Relaxed surfaces of FePt (P4/mmm)

Miller indices refer to the conventional cell with roughly a = 2.7 Å, c = 3.7 Å. A slab's termination, or an adsorbate's site, needn't be the most stable one. Unless it was free, the lattice is the bulk crystal's, which may come from another functional.

A (101) slab with F added as an adsorbate (FFe16Pt16, net moment 56.9 μB), relaxed in RPBE with the first 16 atoms held:
33
Lattice="5.5075 4.6867 0 -5.5075 4.6867 0 0 0 20.9048" pbc="T T F"
Fe -2.754 3.168 5.861
Fe 0 3.168 5.861
Fe 2.754 3.168 5.861
Pt -4.131 5.559 5.911
Pt -1.377 5.559 5.911
Pt 1.377 5.559 5.911
Pt 4.131 5.559 5.911
Fe 0 7.854 5.861
Fe 0 1.399 8.13
Pt -4.131 3.743 8.058
Pt -1.377 3.743 8.058
Pt 1.377 3.743 8.058
Pt 4.131 3.743 8.058
Fe -2.754 6.086 8.13
Fe 0 6.086 8.13
Fe 2.754 6.086 8.13
Fe -2.749 4.584 10.182
Fe -0.007 4.596 10.179
Fe 2.761 4.596 10.179
Fe -0.005 9.27 10.182
Pt -1.394 2.228 10.444
Pt 1.377 2.223 10.383
Pt -1.36 6.914 10.444
Pt 1.377 6.906 10.468
Pt 1.377 4.542 12.363
Pt -1.378 4.638 12.409
Pt 4.132 4.638 12.409
Pt -4.131 4.749 12.366
Fe -0.043 2.308 12.651
Fe -2.711 6.994 12.651
Fe 0.033 6.994 12.807
Fe 2.721 6.994 12.807
F 1.377 6.975 14.32
